Relaxed structures: Fm-3m Ir2P(111) on P63mc ZnO(0001)A

3 cells of Ir2P(111) on 4 of ZnO(0001)A, with [11-2] along [11-20]; the film is strained by −4.6% and −4.6% in the plane and +7.4% along its normal. The learned potential PET-MAD placed the film on the substrate, for up to three pairs of terminations. DFT then relaxed up to 6 Å on each side of the interface, with the rest of the substrate held and the rest of the film rigid, and the same atoms of each slab alone.

The interface (24 Ir, 36 O, 12 P and 36 Zn atoms), relaxed in r2SCAN+rVV10:
108
Lattice="6.4641 0 0 -3.232 5.5981 0 0 0 50.4" pbc="T T F"
O 1.612 0.902 7.239
O -0.032 3.749 7.244
O 3.259 3.75 7.242
Zn -1.618 4.667 7.748
Zn 0.236 2.005 7.82
Zn 2.99 2.005 7.817
Zn 1.613 4.393 7.81
O -0.012 1.861 9.76
O 3.242 1.861 9.756
O -1.617 4.666 9.797
O 1.615 4.678 9.753
Zn 1.615 0.912 10.396
Zn 4.846 0.931 10.399
Zn -0.019 3.743 10.395
Zn 3.249 3.742 10.394
O 1.616 0.933 12.365
O 4.848 0.933 12.365
O 0 3.732 12.365
O 3.232 3.732 12.365
Zn 0 1.866 12.991
Zn 3.232 1.866 12.991
Zn -1.616 4.665 12.991
Zn 1.616 4.665 12.991
O 0 1.866 14.966
O 3.232 1.866 14.966
O -1.616 4.665 14.966
O 1.616 4.665 14.966
Zn 1.616 0.933 15.592
Zn 4.848 0.933 15.592
Zn 0 3.732 15.592
Zn 3.232 3.732 15.592
O 1.616 0.933 17.567
O 4.848 0.933 17.567
O 0 3.732 17.567
O 3.232 3.732 17.567
Zn 0 1.866 18.193
Zn 3.232 1.866 18.193
Zn -1.616 4.665 18.193
Zn 1.616 4.665 18.193
O 0 1.866 20.168
O 3.232 1.866 20.168
O -1.616 4.665 20.168
O 1.616 4.665 20.168
Zn 1.616 0.933 20.794
Zn 4.848 0.933 20.794
Zn 0 3.732 20.794
Zn 3.232 3.732 20.794
O 1.616 0.933 22.769
O 4.848 0.933 22.769
O 0 3.732 22.769
O 3.232 3.732 22.769
Zn 0 1.866 23.394
Zn 3.232 1.866 23.394
Zn -1.616 4.665 23.394
Zn 1.616 4.665 23.394
O -1.638 4.669 25.334
O -0.001 1.839 25.366
O 3.257 1.846 25.389
O 1.617 4.656 25.37
Zn -0.028 3.725 25.932
Zn 1.621 0.916 25.992
Zn 4.869 0.908 26.049
Zn 3.241 3.728 25.992
O -0.129 3.733 27.856
O 1.641 0.886 27.957
O 3.256 3.734 27.96
O 4.889 0.871 28.065
Zn 3.242 1.855 28.538
Zn 1.554 4.545 28.611
Zn 0.058 1.882 28.652
Zn -1.637 4.66 28.717
O 1.237 2.981 29.882
Ir 6.196 0.257 31.123
Ir 2.832 2.294 31.12
Ir -0.31 4.238 31.088
P 5.089 2.253 31.518
P 1.844 0.415 32.071
P 1.832 4.151 32.189
Ir 4.072 0.543 32.84
Ir 0.62 2.269 32.846
Ir 4.08 4.021 32.89
Ir 1.854 0.435 34.509
Ir 1.815 4.126 34.534
Ir 5.102 2.243 34.644
P 4.012 4.125 35.384
P 4.002 0.408 35.484
P 0.759 2.261 35.52
Ir 6.179 0.346 36.319
Ir 2.913 2.284 36.321
Ir -0.321 4.162 36.322
Ir 4.008 0.404 38.031
Ir 0.776 2.27 38.031
Ir 4.008 4.136 38.031
P 6.162 0.404 38.91
P 2.93 2.27 38.91
P -0.302 4.136 38.91
Ir 1.853 0.403 39.792
Ir 5.085 2.269 39.792
Ir 1.853 4.135 39.792
Ir 6.163 0.404 41.442
Ir 2.931 2.27 41.442
Ir -0.301 4.136 41.442
P 1.853 0.404 42.415
P 5.085 2.27 42.415
P 1.853 4.136 42.415
Ir 4.008 0.403 43.188
Ir 0.776 2.269 43.188
Ir 4.008 4.135 43.188

The strained slab of Fm-3m Ir2P(111) alone (24 Ir and 12 P atoms), relaxed in r2SCAN+rVV10:
36
Lattice="6.4641 0 0 -3.232 5.5981 0 0 0 25.6" pbc="T T F"
Ir 6.156 0.363 6.8
Ir 2.924 2.229 6.8
Ir -0.308 4.095 6.8
P 1.847 0.365 7.606
P 5.08 2.231 7.606
P 1.847 4.097 7.606
Ir 4.002 0.364 8.492
Ir 0.77 2.23 8.492
Ir 4.002 4.096 8.492
Ir 1.845 0.361 10.168
Ir 5.077 2.227 10.168
Ir 1.845 4.093 10.168
P 4 0.361 11.085
P 0.768 2.227 11.085
P 4 4.093 11.085
Ir 6.154 0.36 11.931
Ir 2.922 2.226 11.931
Ir -0.31 4.092 11.931
Ir 4.006 0.372 13.64
Ir 0.774 2.238 13.64
Ir 4.006 4.104 13.64
P 6.161 0.373 14.519
P 2.929 2.239 14.519
P -0.303 4.105 14.519
Ir 1.852 0.372 15.401
Ir 5.084 2.238 15.401
Ir 1.852 4.104 15.401
Ir 6.162 0.372 17.051
Ir 2.93 2.238 17.051
Ir -0.302 4.104 17.051
P 1.852 0.373 18.024
P 5.084 2.239 18.024
P 1.852 4.105 18.024
Ir 4.007 0.372 18.797
Ir 0.775 2.238 18.797
Ir 4.007 4.104 18.797

The interface (24 Ir, 36 O, 12 P and 36 Zn atoms), relaxed in r2SCAN+rVV10:
108
Lattice="6.4641 0 0 -3.232 5.5981 0 0 0 50.4" pbc="T T F"
Zn -1.612 2.805 7.194
O 4.848 1.049 8.027
O -0.094 3.686 8.028
O 3.323 3.683 8.03
O 1.618 0.936 8.11
Zn 1.617 4.669 8.431
Zn 0.112 1.801 8.802
Zn 3.119 1.805 8.801
Zn -1.618 4.797 8.806
O 1.617 4.664 10.505
O -0.005 1.868 10.747
O 3.227 1.868 10.748
O -1.617 4.663 10.749
Zn 1.614 0.933 11.34
Zn 4.846 0.889 11.296
Zn 0.038 3.752 11.297
Zn 3.193 3.752 11.298
O 1.616 0.933 13.282
O 4.848 0.933 13.282
O 0 3.732 13.282
O 3.232 3.732 13.282
Zn 0 1.866 13.908
Zn 3.232 1.866 13.908
Zn -1.616 4.665 13.908
Zn 1.616 4.665 13.908
O 0 1.866 15.883
O 3.232 1.866 15.883
O -1.616 4.665 15.883
O 1.616 4.665 15.883
Zn 1.616 0.933 16.509
Zn 4.848 0.933 16.509
Zn 0 3.732 16.509
Zn 3.232 3.732 16.509
O 1.616 0.933 18.484
O 4.848 0.933 18.484
O 0 3.732 18.484
O 3.232 3.732 18.484
Zn 0 1.866 19.11
Zn 3.232 1.866 19.11
Zn -1.616 4.665 19.11
Zn 1.616 4.665 19.11
O 0 1.866 21.085
O 3.232 1.866 21.085
O -1.616 4.665 21.085
O 1.616 4.665 21.085
Zn 1.616 0.933 21.71
Zn 4.848 0.933 21.71
Zn 0 3.732 21.71
Zn 3.232 3.732 21.71
O 1.616 0.933 23.686
O 4.848 0.933 23.686
O 0 3.732 23.686
O 3.232 3.732 23.686
Zn 0 1.866 24.311
Zn 3.232 1.866 24.311
Zn -1.616 4.665 24.311
Zn 1.616 4.665 24.311
O 3.329 1.788 26.282
O 0.018 1.985 26.282
O -1.729 4.618 26.281
O 1.615 4.663 26.303
Zn 1.616 0.931 26.67
Zn 4.994 0.903 26.967
Zn 3.137 3.621 26.963
Zn -0.048 3.868 26.968
O 1.614 0.929 28.61
O 3.094 3.369 28.944
O 5.227 0.999 28.953
O -0.25 4.024 28.951
Zn 3.396 1.347 29.224
Zn 0.374 2.269 29.239
Zn -2.16 4.783 29.241
Ir 5.882 0.883 31.198
Ir 2.689 2.831 31.205
Ir -0.496 4.616 31.201
P 1.616 0.912 31.813
P 4.847 2.777 32.165
P 1.613 4.645 32.221
Ir 3.664 0.92 32.967
Ir 0.581 2.681 32.97
Ir -2.635 4.73 32.968
Ir 4.845 2.774 34.628
Ir 1.613 4.642 34.631
Ir 1.614 0.908 34.738
P 3.762 0.912 35.567
P 0.536 2.768 35.563
P 3.773 4.643 35.563
Ir 5.9 0.905 36.414
Ir 2.699 2.795 36.415
Ir -0.529 4.619 36.414
Ir 3.772 0.916 38.124
Ir 0.54 2.782 38.124
Ir 3.772 4.648 38.124
P 5.927 0.916 39.003
P 2.695 2.782 39.003
P -0.537 4.649 39.003
Ir 1.618 0.915 39.885
Ir 4.85 2.781 39.885
Ir 1.618 4.647 39.885
Ir 5.928 0.916 41.535
Ir 2.696 2.782 41.535
Ir -0.536 4.648 41.535
P 1.618 0.916 42.508
P 4.85 2.782 42.508
P 1.618 4.648 42.508
Ir 3.772 0.915 43.281
Ir 0.54 2.782 43.281
Ir 3.772 4.648 43.281
